Relaxed structures from a DFT study of RuH(PF2)(PF3)2 adsorbed on Ru(0001)

They can include metastable forms and reference structures, such as a clean host or a free molecule. Learned potentials proposed many of the starting structures, and made any amorphous part.

A slab (F8HP3Ru101), relaxed in rev-vdW-DF2 with the first 50 atoms held:
113
Lattice="13.5531 0 0 -6.7765 11.7373 0 0 0 25" pbc="T T F"
Ru 0 1.565 6
Ru 2.711 1.565 6
Ru 5.421 1.565 6
Ru 8.132 1.565 6
Ru 10.842 1.565 6
Ru -1.355 3.912 6
Ru 1.355 3.912 6
Ru 4.066 3.912 6
Ru 6.777 3.912 6
Ru 9.487 3.912 6
Ru -2.711 6.26 6
Ru 0 6.26 6
Ru 2.711 6.26 6
Ru 5.421 6.26 6
Ru 8.132 6.26 6
Ru -4.066 8.607 6
Ru -1.355 8.607 6
Ru 1.355 8.607 6
Ru 4.066 8.607 6
Ru 6.776 8.607 6
Ru -5.421 10.955 6
Ru -2.711 10.955 6
Ru 0 10.955 6
Ru 2.711 10.955 6
Ru 5.421 10.955 6
Ru 1.355 0.782 8.138
Ru 4.066 0.782 8.138
Ru 6.777 0.782 8.138
Ru 9.487 0.782 8.138
Ru 12.198 0.782 8.138
Ru 0 3.13 8.138
Ru 2.711 3.13 8.138
Ru 5.421 3.13 8.138
Ru 8.132 3.13 8.138
Ru 10.843 3.13 8.138
Ru -1.355 5.477 8.138
Ru 1.355 5.477 8.138
Ru 4.066 5.477 8.138
Ru 6.777 5.477 8.138
Ru 9.487 5.477 8.138
Ru -2.711 7.825 8.138
Ru 0 7.825 8.138
Ru 2.711 7.825 8.138
Ru 5.421 7.825 8.138
Ru 8.132 7.825 8.138
Ru -4.066 10.172 8.138
Ru -1.355 10.172 8.138
Ru 1.355 10.172 8.138
Ru 4.066 10.172 8.138
Ru 6.777 10.172 8.138
Ru -0.007 1.568 10.284
Ru 2.703 1.574 10.27
Ru 5.427 1.573 10.27
Ru 8.136 1.569 10.283
Ru 10.842 1.565 10.28
Ru -1.353 3.913 10.282
Ru 1.357 3.915 10.282
Ru 4.064 3.916 10.271
Ru 6.773 3.914 10.283
Ru 9.482 3.912 10.282
Ru -2.712 6.249 10.255
Ru -0.004 6.259 10.275
Ru 2.712 6.263 10.276
Ru 5.418 6.262 10.277
Ru 8.133 6.26 10.274
Ru -4.068 8.6 10.259
Ru -1.354 8.6 10.258
Ru 1.356 8.608 10.279
Ru 4.065 8.61 10.277
Ru 6.774 8.607 10.278
Ru -2.713 10.942 10.261
Ru -5.421 10.963 10.278
Ru -0.004 10.96 10.275
Ru 2.712 10.956 10.278
Ru 5.417 10.956 10.277
Ru 1.338 0.792 12.344
Ru 6.79 0.789 12.344
Ru 9.488 0.783 12.343
Ru 12.196 0.783 12.345
Ru -0.004 3.14 12.345
Ru 8.134 3.139 12.345
Ru 10.842 3.13 12.342
Ru 2.699 3.151 12.337
Ru 5.431 3.15 12.338
Ru -1.349 5.476 12.338
Ru 1.356 5.481 12.343
Ru 4.066 5.48 12.343
Ru 6.775 5.48 12.344
Ru 9.48 5.478 12.338
Ru 0.018 7.828 12.339
Ru 2.71 7.825 12.342
Ru 5.423 7.826 12.34
Ru 8.116 7.829 12.338
Ru -1.3 10.163 12.349
Ru 1.357 10.174 12.34
Ru 4.065 10.173 12.345
Ru 6.773 10.174 12.34
Ru 4.066 0.833 12.351
Ru -2.708 7.832 12.392
Ru -4.127 10.16 12.353
H 4.083 1.07 14.115
P -2.657 8.728 14.516
Ru -2.705 11.013 14.501
F -1.418 8.128 15.372
F -3.791 8.062 15.454
F -5.686 10.355 15.737
F 0.329 10.699 15.736
F 1.631 0.931 15.897
P -4.404 11.268 15.882
P -1.12 11.266 16.014
F 6.077 0.994 16.428
F -4.225 11.109 17.44
F -1.294 10.668 17.46

A slab (F8HP3Ru101), relaxed in rev-vdW-DF2 with the first 50 atoms held:
113
Lattice="13.5531 0 0 -6.7765 11.7373 0 0 0 25" pbc="T T F"
Ru 0 1.565 6
Ru 2.711 1.565 6
Ru 5.421 1.565 6
Ru 8.132 1.565 6
Ru 10.842 1.565 6
Ru -1.355 3.912 6
Ru 1.355 3.912 6
Ru 4.066 3.912 6
Ru 6.777 3.912 6
Ru 9.487 3.912 6
Ru -2.711 6.26 6
Ru 0 6.26 6
Ru 2.711 6.26 6
Ru 5.421 6.26 6
Ru 8.132 6.26 6
Ru -4.066 8.607 6
Ru -1.355 8.607 6
Ru 1.355 8.607 6
Ru 4.066 8.607 6
Ru 6.776 8.607 6
Ru -5.421 10.955 6
Ru -2.711 10.955 6
Ru 0 10.955 6
Ru 2.711 10.955 6
Ru 5.421 10.955 6
Ru 1.355 0.782 8.138
Ru 4.066 0.782 8.138
Ru 6.777 0.782 8.138
Ru 9.487 0.782 8.138
Ru 12.198 0.782 8.138
Ru 0 3.13 8.138
Ru 2.711 3.13 8.138
Ru 5.421 3.13 8.138
Ru 8.132 3.13 8.138
Ru 10.843 3.13 8.138
Ru -1.355 5.477 8.138
Ru 1.355 5.477 8.138
Ru 4.066 5.477 8.138
Ru 6.777 5.477 8.138
Ru 9.487 5.477 8.138
Ru -2.711 7.825 8.138
Ru 0 7.825 8.138
Ru 2.711 7.825 8.138
Ru 5.421 7.825 8.138
Ru 8.132 7.825 8.138
Ru -4.066 10.172 8.138
Ru -1.355 10.172 8.138
Ru 1.355 10.172 8.138
Ru 4.066 10.172 8.138
Ru 6.777 10.172 8.138
Ru 0.001 1.565 10.274
Ru 2.71 1.554 10.255
Ru 5.417 1.564 10.275
Ru 8.133 1.567 10.277
Ru 10.84 1.567 10.277
Ru -1.358 3.913 10.278
Ru 1.353 3.904 10.259
Ru 4.067 3.905 10.259
Ru 6.777 3.913 10.278
Ru 9.486 3.915 10.277
Ru 2.709 6.247 10.261
Ru -2.715 6.261 10.278
Ru 0 6.268 10.276
Ru 5.418 6.266 10.276
Ru 8.134 6.261 10.278
Ru -4.066 8.607 10.28
Ru -1.362 8.611 10.284
Ru 1.348 8.616 10.27
Ru 4.072 8.615 10.27
Ru 6.781 8.611 10.283
Ru -5.426 10.954 10.282
Ru -2.708 10.955 10.282
Ru 0.002 10.957 10.282
Ru 2.709 10.958 10.271
Ru 5.418 10.957 10.283
Ru 1.349 0.783 12.338
Ru 4.073 0.781 12.338
Ru 6.777 0.786 12.343
Ru 9.487 0.785 12.343
Ru 12.196 0.785 12.343
Ru -0.017 3.134 12.339
Ru 5.438 3.133 12.339
Ru 8.13 3.131 12.341
Ru 10.843 3.131 12.341
Ru -1.358 5.479 12.339
Ru 6.778 5.479 12.341
Ru 9.486 5.479 12.344
Ru -2.712 7.826 12.345
Ru -0.016 7.834 12.345
Ru 5.436 7.833 12.344
Ru 8.133 7.825 12.343
Ru -4.066 10.172 12.342
Ru -1.358 10.181 12.345
Ru 1.344 10.193 12.337
Ru 4.075 10.193 12.337
Ru 6.779 10.181 12.345
Ru 2.71 3.136 12.392
Ru 1.296 5.467 12.351
Ru 4.123 5.466 12.352
Ru 2.711 7.875 12.351
H 2.703 8.114 14.113
P 2.702 4.032 14.517
Ru 2.709 6.318 14.501
F 1.506 3.405 15.41
F 3.882 3.396 15.423
F 5.726 5.783 15.703
F -0.315 5.854 15.717
P 4.371 6.567 15.929
P 1.077 6.56 15.967
F 4.991 8.011 16.109
F 0.53 8.016 16.246
F 1.262 6.104 17.463
F 4.195 6.215 17.454

A slab (F8HP3Ru101), relaxed in rev-vdW-DF2 with the first 50 atoms held:
113
Lattice="13.5531 0 0 -6.7765 11.7373 0 0 0 25" pbc="T T F"
Ru 0 1.565 6
Ru 2.711 1.565 6
Ru 5.421 1.565 6
Ru 8.132 1.565 6
Ru 10.842 1.565 6
Ru -1.355 3.912 6
Ru 1.355 3.912 6
Ru 4.066 3.912 6
Ru 6.777 3.912 6
Ru 9.487 3.912 6
Ru -2.711 6.26 6
Ru 0 6.26 6
Ru 2.711 6.26 6
Ru 5.421 6.26 6
Ru 8.132 6.26 6
Ru -4.066 8.607 6
Ru -1.355 8.607 6
Ru 1.355 8.607 6
Ru 4.066 8.607 6
Ru 6.776 8.607 6
Ru -5.421 10.955 6
Ru -2.711 10.955 6
Ru 0 10.955 6
Ru 2.711 10.955 6
Ru 5.421 10.955 6
Ru 1.355 0.782 8.138
Ru 4.066 0.782 8.138
Ru 6.777 0.782 8.138
Ru 9.487 0.782 8.138
Ru 12.198 0.782 8.138
Ru 0 3.13 8.138
Ru 2.711 3.13 8.138
Ru 5.421 3.13 8.138
Ru 8.132 3.13 8.138
Ru 10.843 3.13 8.138
Ru -1.355 5.477 8.138
Ru 1.355 5.477 8.138
Ru 4.066 5.477 8.138
Ru 6.777 5.477 8.138
Ru 9.487 5.477 8.138
Ru -2.711 7.825 8.138
Ru 0 7.825 8.138
Ru 2.711 7.825 8.138
Ru 5.421 7.825 8.138
Ru 8.132 7.825 8.138
Ru -4.066 10.172 8.138
Ru -1.355 10.172 8.138
Ru 1.355 10.172 8.138
Ru 4.066 10.172 8.138
Ru 6.777 10.172 8.138
Ru -0.007 1.568 10.284
Ru 2.703 1.574 10.27
Ru 5.427 1.573 10.27
Ru 8.136 1.569 10.283
Ru 10.842 1.565 10.28
Ru -1.353 3.913 10.282
Ru 1.357 3.915 10.282
Ru 4.064 3.916 10.271
Ru 6.773 3.914 10.283
Ru 9.482 3.912 10.282
Ru -2.712 6.249 10.255
Ru -0.004 6.259 10.275
Ru 2.712 6.263 10.276
Ru 5.418 6.262 10.277
Ru 8.133 6.26 10.274
Ru -4.068 8.6 10.259
Ru -1.354 8.6 10.259
Ru 1.356 8.607 10.279
Ru 4.065 8.61 10.277
Ru 6.774 8.607 10.278
Ru -2.712 10.942 10.261
Ru -5.421 10.963 10.277
Ru -0.004 10.96 10.275
Ru 2.712 10.956 10.278
Ru 5.417 10.956 10.278
Ru 1.339 0.792 12.344
Ru 6.79 0.79 12.344
Ru 9.488 0.783 12.343
Ru 12.196 0.783 12.345
Ru -0.003 3.139 12.345
Ru 8.134 3.139 12.345
Ru 10.842 3.13 12.342
Ru 2.699 3.151 12.337
Ru 5.431 3.15 12.337
Ru -1.349 5.476 12.338
Ru 1.356 5.481 12.343
Ru 4.066 5.48 12.343
Ru 6.775 5.48 12.344
Ru 9.48 5.478 12.338
Ru 0.018 7.828 12.339
Ru 2.709 7.825 12.341
Ru 5.423 7.826 12.34
Ru 8.116 7.829 12.338
Ru 1.357 10.174 12.341
Ru 4.065 10.173 12.344
Ru 6.773 10.174 12.34
Ru 4.066 0.833 12.352
Ru -2.71 7.832 12.393
Ru -4.126 10.161 12.352
Ru -1.299 10.162 12.351
H 4.068 1.072 14.113
P -2.684 8.729 14.517
Ru -2.712 11.014 14.502
F -3.844 8.08 15.438
F -1.47 8.115 15.395
F -5.723 10.443 15.704
F 0.323 10.617 15.711
P -4.382 11.251 15.922
P -1.094 11.267 15.979
F 1.753 0.95 16.088
F 6.179 0.994 16.307
F -1.267 10.756 17.459
F -4.202 10.917 17.452

A slab (F8HP3Ru101), relaxed in rev-vdW-DF2 with the first 50 atoms held:
113
Lattice="13.5531 0 0 -6.7765 11.7373 0 0 0 25" pbc="T T F"
Ru 0 1.565 6
Ru 2.711 1.565 6
Ru 5.421 1.565 6
Ru 8.132 1.565 6
Ru 10.842 1.565 6
Ru -1.355 3.912 6
Ru 1.355 3.912 6
Ru 4.066 3.912 6
Ru 6.777 3.912 6
Ru 9.487 3.912 6
Ru -2.711 6.26 6
Ru 0 6.26 6
Ru 2.711 6.26 6
Ru 5.421 6.26 6
Ru 8.132 6.26 6
Ru -4.066 8.607 6
Ru -1.355 8.607 6
Ru 1.355 8.607 6
Ru 4.066 8.607 6
Ru 6.776 8.607 6
Ru -5.421 10.955 6
Ru -2.711 10.955 6
Ru 0 10.955 6
Ru 2.711 10.955 6
Ru 5.421 10.955 6
Ru 1.355 0.782 8.138
Ru 4.066 0.782 8.138
Ru 6.777 0.782 8.138
Ru 9.487 0.782 8.138
Ru 12.198 0.782 8.138
Ru 0 3.13 8.138
Ru 2.711 3.13 8.138
Ru 5.421 3.13 8.138
Ru 8.132 3.13 8.138
Ru 10.843 3.13 8.138
Ru -1.355 5.477 8.138
Ru 1.355 5.477 8.138
Ru 4.066 5.477 8.138
Ru 6.777 5.477 8.138
Ru 9.487 5.477 8.138
Ru -2.711 7.825 8.138
Ru 0 7.825 8.138
Ru 2.711 7.825 8.138
Ru 5.421 7.825 8.138
Ru 8.132 7.825 8.138
Ru -4.066 10.172 8.138
Ru -1.355 10.172 8.138
Ru 1.355 10.172 8.138
Ru 4.066 10.172 8.138
Ru 6.777 10.172 8.138
Ru 0.01 1.562 10.255
Ru 2.715 1.568 10.278
Ru 5.422 1.562 10.279
Ru 8.126 1.571 10.277
Ru 10.841 1.569 10.276
Ru -1.356 3.917 10.274
Ru 1.358 3.918 10.274
Ru 4.067 3.913 10.278
Ru 6.779 3.913 10.279
Ru 9.484 3.914 10.277
Ru -2.709 6.259 10.277
Ru 0.001 6.259 10.277
Ru 2.706 6.256 10.275
Ru 5.422 6.258 10.28
Ru 8.134 6.261 10.285
Ru -4.069 8.608 10.271
Ru -1.356 8.605 10.275
Ru 1.351 8.606 10.271
Ru 4.072 8.598 10.257
Ru 6.777 8.611 10.28
Ru -5.424 10.95 10.282
Ru -2.712 10.953 10.282
Ru -0.003 10.957 10.275
Ru 2.701 10.963 10.273
Ru 5.408 10.962 10.258
Ru 1.386 0.805 12.335
Ru 4.072 0.783 12.341
Ru 6.77 0.779 12.342
Ru 12.212 0.879 12.341
Ru 0.004 3.125 12.333
Ru 2.71 3.134 12.337
Ru 5.424 3.131 12.341
Ru 8.138 3.125 12.341
Ru 10.847 3.14 12.343
Ru -1.354 5.477 12.341
Ru 1.356 5.477 12.344
Ru 4.066 5.479 12.339
Ru 6.777 5.476 12.343
Ru 9.489 5.482 12.344
Ru -2.708 7.823 12.341
Ru 0 7.826 12.339
Ru 2.71 7.817 12.331
Ru 5.42 7.798 12.336
Ru 8.146 7.802 12.344
Ru 3.987 10.116 12.339
Ru -4.032 10.169 12.342
Ru -1.359 10.167 12.341
Ru 1.333 10.158 12.342
Ru 9.5 0.781 12.385
Ru 6.812 10.162 12.445
H 3.187 11.255 13.688
Ru 4.989 11.171 14.521
P 7.02 10.35 14.686
F -5.36 11.219 15.35
F 7.286 9.056 15.585
F -0.304 2.139 15.686
F 10.874 2.359 15.728
P 11.968 1.216 15.801
F 4.113 8.277 15.821
P 4.024 9.846 16.004
F 2.461 9.947 16.214
F 11.993 1.06 17.372
F 4.455 9.894 17.519
